Relaxed structures: P63/mmc Hf(0001) on I41/a SrWO4(001)

10 cells of Hf(0001) on 3 of SrWO4(001), with [1-100] along [100]; the film is strained by +1.9% and −1.9% in the plane and −0.1% along its normal. The learned potential PET-MAD placed the film on the substrate, for up to three pairs of terminations. DFT then relaxed up to 6 Å on each side of the interface, with the rest of the substrate held and the rest of the film rigid, and the same atoms of each slab alone.

The interface (Hf50O84Sr21W21), relaxed in r2SCAN+rVV10:
176
Lattice="5.4062 0 0 0 16.2186 0 0 0 46.08" pbc="T T F"
O 4.549 1.18 7.126
O 0.85 4.234 7.125
O 4.549 6.586 7.126
O 0.85 9.64 7.125
O 4.549 11.992 7.126
O 0.85 15.046 7.125
W 5.401 0.002 8.125
Sr 2.697 2.704 8.077
W 5.401 5.408 8.125
Sr 2.697 8.11 8.077
W 5.401 10.814 8.125
Sr 2.697 13.516 8.077
O 1.288 0.875 9.044
O 4.111 4.533 9.042
O 1.288 6.281 9.044
O 4.111 9.939 9.042
O 1.288 11.687 9.044
O 4.111 15.345 9.042
O 4.134 1.89 10.031
O 1.267 3.517 10.032
O 4.134 7.296 10.031
O 1.267 8.923 10.032
O 4.134 12.702 10.031
O 1.267 14.33 10.032
Sr 2.701 0 11.005
W 5.404 2.703 10.994
Sr 2.701 5.406 11.005
W 5.404 8.109 10.994
Sr 2.701 10.813 11.005
W 5.404 13.515 10.994
O 0.777 1.449 11.992
O 4.627 3.958 11.993
O 0.777 6.855 11.992
O 4.627 9.364 11.993
O 0.777 12.262 11.992
O 4.627 14.77 11.993
O 3.48 1.431 12.992
O 1.926 3.975 12.992
O 3.48 6.837 12.992
O 1.926 9.382 12.992
O 3.48 12.243 12.992
O 1.926 14.788 12.992
Sr 0 0 13.981
W 2.703 2.703 13.981
Sr 0 5.406 13.981
W 2.703 8.109 13.981
Sr 0 10.812 13.981
W 2.703 13.515 13.981
O 1.431 1.926 14.969
O 3.975 3.48 14.969
O 1.431 7.332 14.969
O 3.975 8.886 14.969
O 1.431 12.738 14.969
O 3.975 14.293 14.969
O 3.975 0.777 15.953
O 1.431 4.629 15.953
O 3.975 6.183 15.953
O 1.431 10.035 15.953
O 3.975 11.59 15.953
O 1.431 15.441 15.953
W 2.703 0 16.941
Sr 0 2.703 16.941
W 2.703 5.406 16.941
Sr 0 8.109 16.941
W 2.703 10.812 16.941
Sr 0 13.515 16.941
O 1.926 1.272 17.93
O 3.48 4.134 17.93
O 1.926 6.678 17.93
O 3.48 9.54 17.93
O 1.926 12.085 17.93
O 3.48 14.946 17.93
O 4.629 1.272 18.914
O 0.777 4.134 18.914
O 4.629 6.678 18.914
O 0.777 9.54 18.914
O 4.629 12.085 18.914
O 0.777 14.946 18.914
W 0 0 19.902
Sr 2.703 2.703 19.902
W 0 5.406 19.902
Sr 2.703 8.109 19.902
W 0 10.812 19.902
Sr 2.703 13.515 19.902
O 1.272 0.777 20.891
O 4.134 4.629 20.891
O 1.272 6.183 20.891
O 4.134 10.035 20.891
O 1.272 11.59 20.891
O 4.134 15.441 20.891
O 4.089 7.313 21.823
O 4.124 12.694 21.754
O 1.341 14.28 21.815
O 4.095 1.937 21.895
O 1.331 8.871 21.939
O 1.302 3.496 21.993
W 0.025 13.468 22.709
W 5.38 8.076 22.8
Sr 2.749 10.858 22.824
W 5.374 2.692 22.888
Sr 2.739 5.482 22.936
Sr 2.693 16.21 22.981
O 0.713 12.148 23.69
O 4.675 14.713 23.704
O 0.657 6.786 23.806
O 4.636 9.326 23.817
O 0.701 1.413 23.863
O 4.638 3.966 23.913
O 3.329 11.96 24.979
O 1.958 14.694 24.969
O 3.417 1.124 25.107
O 3.227 6.72 25.191
Sr 5.383 10.847 25.668
Sr 5.285 5.475 25.814
Sr 5.368 15.982 25.751
W 2.768 13.401 25.889
O 1.817 9.469 26.436
W 2.681 1.788 26.643
O 1.767 3.341 26.576
W 2.719 7.888 26.571
O 3.543 0.202 27.732
O 3.554 13.332 27.705
O 3.567 6.51 27.842
O 0.753 14.913 27.847
O 0.519 11.547 27.884
O 0.654 5.202 28.023
Hf 1.624 9.898 28.645
Hf 1.578 13.147 28.634
Hf 1.589 3.509 28.796
Hf 1.65 0.208 28.964
Hf 4.372 1.825 28.975
Hf 1.656 6.697 28.985
Hf 4.336 8.281 28.961
Hf 4.358 14.852 28.994
Hf 4.329 5.084 29.149
Hf 4.28 11.568 29.092
Hf 2.378 11.568 31.431
Hf 5.188 13.207 31.44
Hf 2.428 14.77 31.41
Hf 5.125 0.248 31.46
Hf 2.475 1.898 31.5
Hf 5.2 3.445 31.492
Hf 2.414 5.073 31.5
Hf 5.133 6.739 31.496
Hf 2.475 8.396 31.49
Hf 5.187 9.915 31.461
Hf 1.613 0.233 33.973
Hf 4.316 1.855 33.973
Hf 1.613 3.477 33.973
Hf 4.316 5.098 33.973
Hf 1.613 6.72 33.973
Hf 4.316 8.342 33.973
Hf 1.613 9.964 33.973
Hf 4.316 11.586 33.973
Hf 1.613 13.208 33.973
Hf 4.316 14.83 33.973
Hf 5.16 0.228 36.532
Hf 2.457 1.849 36.532
Hf 5.16 3.471 36.532
Hf 2.457 5.093 36.532
Hf 5.16 6.715 36.532
Hf 2.457 8.337 36.532
Hf 5.16 9.959 36.532
Hf 2.457 11.581 36.532
Hf 5.16 13.202 36.532
Hf 2.457 14.824 36.532
Hf 1.604 0.227 38.95
Hf 4.308 1.849 38.95
Hf 1.604 3.471 38.95
Hf 4.308 5.093 38.95
Hf 1.604 6.715 38.95
Hf 4.308 8.337 38.95
Hf 1.604 9.959 38.95
Hf 4.308 11.58 38.95
Hf 1.604 13.202 38.95
Hf 4.308 14.824 38.95

The strained slab of P63/mmc Hf(0001) alone (Hf50), relaxed in r2SCAN+rVV10:
50
Lattice="5.4062 0 0 0 16.2186 0 0 0 23.04" pbc="T T F"
Hf 1.748 0.049 6.592
Hf 4.449 1.67 6.592
Hf 1.748 3.292 6.592
Hf 4.449 4.914 6.591
Hf 1.747 6.535 6.593
Hf 4.45 8.158 6.592
Hf 1.747 9.78 6.592
Hf 4.449 11.401 6.592
Hf 1.747 13.023 6.592
Hf 4.449 14.645 6.593
Hf 5.3 0.049 8.954
Hf 2.597 1.67 8.955
Hf 5.3 3.292 8.953
Hf 2.597 4.914 8.955
Hf 5.3 6.535 8.954
Hf 2.596 8.158 8.954
Hf 5.3 9.779 8.954
Hf 2.597 11.401 8.954
Hf 5.3 13.023 8.954
Hf 2.596 14.645 8.955
Hf 1.771 0.049 11.521
Hf 4.474 1.671 11.521
Hf 1.771 3.293 11.521
Hf 4.474 4.915 11.521
Hf 1.771 6.537 11.521
Hf 4.474 8.159 11.521
Hf 1.771 9.781 11.521
Hf 4.474 11.402 11.521
Hf 1.771 13.024 11.521
Hf 4.474 14.646 11.521
Hf 5.318 0.044 14.08
Hf 2.615 1.666 14.08
Hf 5.318 3.288 14.08
Hf 2.615 4.91 14.08
Hf 5.318 6.532 14.08
Hf 2.615 8.153 14.08
Hf 5.318 9.775 14.08
Hf 2.615 11.397 14.08
Hf 5.318 13.019 14.08
Hf 2.615 14.641 14.08
Hf 1.763 0.044 16.498
Hf 4.466 1.666 16.498
Hf 1.763 3.288 16.498
Hf 4.466 4.909 16.498
Hf 1.763 6.531 16.498
Hf 4.466 8.153 16.498
Hf 1.763 9.775 16.498
Hf 4.466 11.397 16.498
Hf 1.763 13.019 16.498
Hf 4.466 14.641 16.498
